Relaxed crystal structures

SnSe (Fm-3m), relaxed in HSE06:
{"group": "Fm-3m", "cell": {"a": 6.005}, "sites": [["Sn", "4a", 0, 0, 0], ["Se", "4b", 0.5, 0.5, 0.5]]}

SnSe2 (P-3m1), relaxed in HSE06:
{"group": "P-3m1", "cell": {"a": 3.825, "c": 6.936}, "sites": [["Sn", "1a", 0, 0, 0], ["Se", "2d", "1/3", "2/3", 0.2254]]}

SnSe (R3m), relaxed in HSE06:
{"group": "R3m", "cell": {"a": 4.233, "c": 10.76}, "sites": [["Sn", "3a", 0, 0, 0], ["Se", "3a", 0, 0, 0.4741]]}

SnSe (Pnma), relaxed in HSE06:
{"group": "Pnma", "cell": {"a": 11.677, "b": 4.142, "c": 4.607}, "sites": [["Sn", "4c", 0.1207, 0.25, 0.118], ["Se", "4c", 0.3524, 0.25, 0.0126]]}

SnSe (Cmc21), relaxed in HSE06:
{"group": "Cmc2_1", "cell": {"a": 4.181, "b": 11.84, "c": 4.498}, "sites": [["Sn", "4a", 0, 0.1235, 0.34], ["Se", "4a", 0, 0.3509, 0.2473]]}

SnSe (Pnma), relaxed in HSE06:
{"group": "Pnma", "cell": {"a": 8.636, "b": 4.118, "c": 6.168}, "sites": [["Sn", "4c", 0.3821, 0.25, 0.8226], ["Se", "4c", 0.331, 0.25, 0.3792]]}

SnSe (Ama2), relaxed in HSE06:
{"group": "Ama2", "cell": {"a": 4.213, "b": 11.952, "c": 4.42}, "sites": [["Sn", "4b", 0.25, 0.1268, 0], ["Se", "4b", 0.25, 0.3517, 0.0762]]}

Sn2Se3 (R-3), relaxed in r2SCAN:
{"group": "R-3", "cell": {"a": 6.94, "c": 20.552}, "sites": [["Sn", "6c", 0, 0, 0.3659], ["Sn", "6c", 0, 0, 0.1675], ["Se", "18f", 0.3342, 0.0375, 0.2447]]}

SnSe (R-3m), relaxed in HSE06:
{"group": "R-3m", "cell": {"a": 4.054, "c": 27.234}, "sites": [["Sn", "6c", 0, 0, 0.1233], ["Se", "6c", 0, 0, 0.4049]]}

SnSe (P-3m1), relaxed in HSE06:
{"group": "P-3m1", "cell": {"a": 3.912, "c": 10.288}, "sites": [["Sn", "2d", "1/3", "2/3", 0.1553], ["Se", "2d", "1/3", "2/3", 0.6976]]}

SnSe (P21/m), relaxed in r2SCAN:
{"group": "P2_1/m", "cell": {"a": 6.215, "b": 4.165, "c": 4.552, "beta": 108.74}, "sites": [["Sn", "2e", 0.2627, 0.25, 0.2741], ["Se", "2e", 0.7963, 0.25, 0.1549]]}

SnSe (P21/m), relaxed in HSE06:
{"group": "P2_1/m", "cell": {"a": 6.17, "b": 4.168, "c": 4.5, "beta": 108.61}, "sites": [["Sn", "2e", 0.2627, 0.25, 0.2808], ["Se", "2e", 0.7944, 0.25, 0.1552]]}

SnSe (Pnnm), relaxed in HSE06:
{"group": "Pnnm", "cell": {"a": 12.121, "b": 4.406, "c": 4.226}, "sites": [["Sn", "4g", 0.1297, 0.2829, 0], ["Se", "4g", 0.3512, 0.2133, 0]]}
